Relaxed structures: Ima2 Sr2In2O5(100) on F-43m InP(100)

1 cell of Sr2In2O5(100) on 2 of InP(100), with [010] along [001]; the film is strained by +1.1% and −2.9% in the plane and +1.2% along its normal. The learned potential PET-MAD placed the film on the substrate, for up to three pairs of terminations. DFT then relaxed up to 6 Å on each side of the interface, with the rest of the substrate held and the rest of the film rigid, and the same atoms of each slab alone.

The interface (28 In, 30 O, 16 P and 12 Sr atoms), relaxed in r2SCAN+rVV10:
86
Lattice="4.162 4.162 0 -4.162 4.162 0 0 0 60.48" pbc="T T F"
In -0.001 0.005 6.863
P 0.001 2.387 7.07
P 0.001 5.946 7.068
In -2.08 6.242 8.623
In 2.078 6.242 8.624
P -2.088 4.161 10.111
P 2.088 4.16 10.111
In 0 0 11.575
In 0 4.162 11.575
P 0 2.081 13.046
P 0 6.243 13.046
In -2.081 2.081 14.518
In 2.081 2.081 14.518
P -2.081 4.162 15.989
P 2.081 4.162 15.989
In 0 0 17.461
In 0 4.162 17.461
P 0 2.081 18.932
P 0 6.243 18.932
In -2.081 2.081 20.404
In 2.081 2.081 20.404
P -2.081 4.162 21.875
P 2.081 4.162 21.875
In 0 0 23.347
In 0 4.162 23.347
P -0.002 2.081 24.816
P 0.001 6.243 24.813
In -2.084 2.092 26.286
In -2.079 6.234 26.281
P 2.078 4.16 27.728
P -2.084 4.166 27.771
In -0.025 0.19 29.186
In 0.016 3.975 29.186
O -0.015 2.083 29.947
O 0.108 4.755 31.049
O -0.073 7.712 31.042
Sr -2.066 6.252 31.507
Sr 2.03 6.268 31.54
O -2.061 4.258 33.008
O -0.081 2.063 33.052
In 0.023 4.171 33.247
O 2.099 3.976 33.348
In 0.023 8.278 33.251
O 0.193 6.229 33.65
Sr -1.866 2.041 35.003
Sr -2.061 6.061 34.974
O 0.159 0.456 35.465
O -0.462 3.986 35.464
O 2.156 2.945 37.263
In 0.443 4.189 37.264
O 1.215 6.157 37.262
In -0.033 7.867 37.263
O 0.162 0.456 39.061
O -0.465 3.989 39.062
Sr -1.913 2.062 39.554
Sr -2.078 6.075 39.556
O 2.103 4.094 41.017
O 0.07 6.22 41.013
In 0.028 4.131 41.274
In 0.028 8.293 41.276
O 0.069 2.058 41.537
O -2.059 4.094 41.533
Sr 2.085 6.074 42.995
Sr -1.913 6.224 42.996
O 3.7 3.986 43.488
O 0.159 4.618 43.489
O 1.215 1.995 45.285
O -2.006 2.945 45.287
In -0.034 3.704 45.287
In -3.719 4.189 45.287
O 3.697 3.989 47.086
O 0.162 4.618 47.084
Sr 2.084 6.075 47.58
Sr -1.914 6.224 47.578
O -2.059 4.11 48.94
O 0.022 2.054 49.01
In -4.109 4.143 49.228
In 0.048 4.137 49.367
O 0.125 6.256 49.548
O 2.149 4.1 49.554
Sr -1.857 2.119 50.941
Sr -1.932 6.033 51.211
O -0.49 4.012 51.396
O 0.218 0.483 51.56
In -0.205 8.035 53.331
O -1.511 6.67 53.62

The strained slab of Ima2 Sr2In2O5(100) alone (12 In, 30 O and 12 Sr atoms), relaxed in r2SCAN+rVV10:
54
Lattice="4.162 4.162 0 -4.162 4.162 0 0 0 38.4" pbc="T T F"
O -2.353 5.673 6.752
In 0.388 0.397 7.24
O 3.578 3.978 8.788
O 0.138 4.647 9.064
Sr -1.806 6.112 9.336
Sr 2.027 5.986 9.555
O 0.108 1.989 10.875
O -2.097 3.997 10.922
In 0.021 4.085 11.096
In 0.029 8.27 11.296
O 2.113 4.136 11.426
O 0.028 6.209 11.491
Sr -1.922 2.07 12.931
Sr -2.071 6.073 12.886
O 0.163 0.452 13.402
O -0.459 3.982 13.4
O 2.16 2.942 15.2
In 0.447 4.185 15.2
O 1.219 6.153 15.198
In -0.03 7.863 15.2
O 0.165 0.452 16.997
O -0.462 3.985 16.998
Sr -1.91 2.058 17.49
Sr -2.075 6.071 17.493
O 0.074 6.216 18.95
O 2.107 4.09 18.953
In 0.032 4.127 19.211
In 0.032 8.289 19.212
O 0.072 2.054 19.474
O -2.055 4.09 19.469
Sr 2.089 6.071 20.932
Sr -1.91 6.22 20.933
O 3.703 3.982 21.424
O 0.163 4.614 21.425
O 1.219 1.991 23.222
O -2.002 2.942 23.224
In -0.03 3.7 23.223
In -3.715 4.185 23.224
O 3.7 3.985 25.022
O 0.165 4.614 25.021
Sr 2.087 6.071 25.517
Sr -1.91 6.22 25.514
O 0.026 2.051 26.946
O -2.056 4.106 26.876
In -4.105 4.139 27.164
In 0.051 4.133 27.304
O 2.153 4.096 27.491
O 0.129 6.252 27.484
Sr -1.853 2.116 28.877
Sr -1.929 6.029 29.147
O -0.486 4.008 29.333
O 0.221 0.479 29.497
In -0.202 8.031 31.268
O -1.507 6.666 31.557

The interface (28 In, 30 O, 16 P and 12 Sr atoms), relaxed in r2SCAN+rVV10:
86
Lattice="4.162 4.162 0 -4.162 4.162 0 0 0 61.44" pbc="T T F"
P 0.004 6.188 6.605
In -1.606 6.25 8.428
In 1.603 6.253 8.438
P -2.086 4.17 9.839
P 2.081 4.167 9.836
In -0.003 0.025 11.335
In -0.002 4.137 11.33
P 0 2.081 12.799
P 0 6.243 12.799
In -2.081 2.081 14.27
In 2.081 2.081 14.27
P -2.081 4.162 15.742
P 2.081 4.162 15.742
In 0 0 17.213
In 0 4.162 17.213
P 0 2.081 18.685
P 0 6.243 18.685
In -2.081 2.081 20.156
In 2.081 2.081 20.156
P -2.081 4.162 21.628
P 2.081 4.162 21.628
In 0 0 23.099
In 0 4.162 23.099
P 0 2.081 24.571
P 0 6.243 24.571
In -2.066 6.186 26.026
In 2.063 6.217 26.069
P 2.133 4.09 27.483
P -2.192 4.161 27.573
In -0.007 4.303 28.84
In -0.104 0.563 29.069
In 0.842 6.161 30.592
P -0.48 2.53 30.661
O 0.117 8.023 30.968
O 0.588 2.386 31.864
O 0.192 5.463 32.419
Sr -2.081 4.442 32.56
Sr 2.354 4.105 32.705
O -1.766 2.374 34.066
O -4.026 4.198 34.245
In 0.321 6.19 34.435
O -1.837 6.134 34.493
In 0.235 2.154 34.553
O 0.514 4.181 34.987
Sr -1.827 4.041 36.137
Sr 2.587 4.082 36.256
O -0.213 1.91 36.667
O 0.409 6.705 36.669
In 0.693 2.113 38.467
O 1.465 4.081 38.465
O -1.756 5.032 38.467
In 0.216 5.791 38.467
O -0.215 1.913 40.266
O 0.411 6.704 40.264
Sr -1.828 3.999 40.76
Sr 2.498 4.148 40.758
O 0.32 4.144 42.217
O -1.809 6.18 42.22
In 0.278 2.055 42.478
In 0.278 6.217 42.479
O -1.809 2.018 42.737
O -3.844 4.144 42.741
Sr 2.335 3.999 44.199
Sr -1.664 4.148 44.2
O 0.409 2.542 44.692
O -0.213 6.072 44.691
In 0.216 1.629 46.49
O -2.697 4.081 46.489
O 2.406 5.032 46.491
In 0.693 6.275 46.491
O 0.411 2.542 48.288
O -0.215 6.075 48.289
Sr 2.334 3.999 48.784
Sr -1.664 4.148 48.781
O -1.809 2.034 50.143
O -3.89 4.141 50.214
In 0.303 6.229 50.431
In 0.297 2.061 50.571
O 0.375 4.18 50.752
O -1.763 6.187 50.758
Sr 2.555 4.206 52.144
Sr -1.682 3.957 52.414
O -0.24 1.937 52.6
O 0.468 6.731 52.764
In 0.044 5.959 54.535
O -1.261 4.595 54.824
